Relaxed surfaces of C3LiTe2Y (P21/m)

Miller indices refer to the conventional cell with roughly a = 7.4 Å, b = 4.3 Å, c = 18.3 Å, beta = 98.7°. A slab's termination, or an adsorbate's site, needn't be the most stable one. Unless it was free, the lattice is the bulk crystal's, which may come from another functional.

A (31-1) slab (60 C, 20 Li, 40 Te and 20 Y atoms), relaxed in r2SCAN+rVV10 with the first 56 atoms held:
140
Lattice="14.798 0 0 -5.0694 18.1049 0 0 0 26.4484" pbc="T T F"
C -3.836 18.025 11.923
C -1.367 17.999 11.929
C 1.1 18.005 11.93
C 3.564 18.016 11.928
C 6.028 18.007 11.925
C 8.494 18.019 11.922
Li 0.525 2.548 12.157
Te 3.032 3.587 12.24
Te 10.392 3.602 12.174
Y 12.868 5.394 12.213
Y 5.491 5.433 12.251
Te 0.549 7.218 12.259
Te 7.945 7.241 12.254
Li 3.001 8.935 12.256
Li 10.43 8.974 12.308
Te -1.917 10.691 12.305
Te 5.485 10.668 12.31
Y 7.94 12.477 12.313
Te 10.398 14.322 12.324
Y 0.562 12.516 12.351
Te 3.038 14.307 12.391
Li -1.893 15.361 12.408
C -2.601 17.989 12.641
C -0.133 17.995 12.642
C 2.333 18.007 12.639
C 4.797 17.998 12.636
C 7.261 18.009 12.634
C 9.728 18.016 12.636
C -2.599 17.977 14.066
C -0.135 17.988 14.064
C 2.329 17.979 14.061
C 4.795 17.991 14.058
C 7.262 17.997 14.059
C 9.732 17.971 14.065
Li 11.624 2.52 14.293
Te 6.693 3.574 14.309
Y 9.169 5.366 14.349
Te -0.667 3.559 14.376
Y 1.791 5.405 14.387
Te 4.246 7.213 14.39
Te 11.648 7.19 14.395
Li -0.699 8.907 14.392
Li 6.731 8.946 14.444
Te 1.786 10.64 14.446
Te 9.182 10.663 14.441
Y 4.241 12.449 14.449
Y -3.137 12.488 14.487
Te -0.661 14.279 14.527
Te 6.699 14.294 14.46
Li 9.206 15.333 14.543
C -3.832 17.967 14.778
C -1.367 17.979 14.775
C 1.098 17.97 14.772
C 3.562 17.981 14.77
C 6.029 17.988 14.771
C 8.498 17.961 14.777
Li 4.784 17.707 5.984
C 5.998 17.842 7.611
C 3.587 17.925 7.609
C 6.213 0.06 7.706
C 3.701 0.15 7.688
Te 3.093 4.062 7.677
C 8.447 17.917 7.735
C -3.831 18.095 7.723
Te 8.032 7.164 7.808
Te -2.016 10.957 7.863
Te 3.05 13.935 7.878
Li 10.385 8.754 8.118
Y 5.538 5.565 8.227
C 2.473 0.048 8.348
C 4.944 0.096 8.312
Y 0.539 12.45 8.297
C 2.359 18.021 8.348
C 9.72 18.005 8.298
C 4.793 17.908 8.375
C 7.224 17.901 8.358
Te 7.17 13.199 9.363
Li 4.274 2.526 9.641
Te 8.883 11.007 9.767
C 2.342 18.002 9.8
C 4.797 17.968 9.807
C 7.248 17.968 9.804
C 9.719 18.009 9.782
C -2.603 18.086 9.804
C -0.129 18.101 9.787
Te -0.709 3.755 10.027
Li 6.834 8.582 10.027
Li -1.055 9.276 10.02
Li 2.022 15.467 9.96
Te 6.82 3.665 10.06
Y 1.794 5.267 10.094
Y 9.206 5.593 10.141
Te 4.204 7.333 10.141
Te -0.734 14.365 10.136
Te 11.605 7.388 10.155
Te 1.78 10.612 10.186
Y -3.112 12.429 10.237
Y 4.169 12.524 10.257
C -3.842 18.042 10.489
C 1.103 18.027 10.5
C 3.569 17.995 10.513
C 6.025 17.986 10.511
C 8.489 17.996 10.491
C -1.366 18.069 10.496
C 3.73 0.029 16.211
C 6.173 0.065 16.195
C 8.464 17.816 16.219
C 6.022 17.874 16.205
C 3.567 18.079 16.208
C -3.834 17.983 16.27
Y 5.601 5.244 16.463
Y 12.87 5.473 16.476
Te 7.911 7.244 16.526
Te -1.864 10.499 16.521
Te 10.522 3.558 16.554
Te 5.54 10.591 16.574
Y 0.55 12.313 16.565
Y 7.895 12.706 16.646
Te 2.892 14.229 16.557
Li 10.781 8.661 16.653
Li 2.929 9.337 16.706
Te 10.457 14.129 16.669
C 2.5 0.024 16.822
C 9.701 17.838 16.824
C 4.961 0.239 16.925
C 7.405 0.209 16.917
C 7.227 17.686 16.94
C 4.795 17.973 16.946
Te 0.938 6.771 17.008
Te 2.591 4.508 17.248
Li 8.799 1.201 18.126
Li 6.047 1.091 18.38
Y 9.251 5.449 18.386
Y 4.178 12.426 18.435
Li 6.075 16.75 18.353
Li -0.676 9.225 18.615
Te 11.78 6.985 18.827
Te 6.853 3.823 18.869
Te 1.715 10.744 18.897
Te 6.599 13.917 19.067
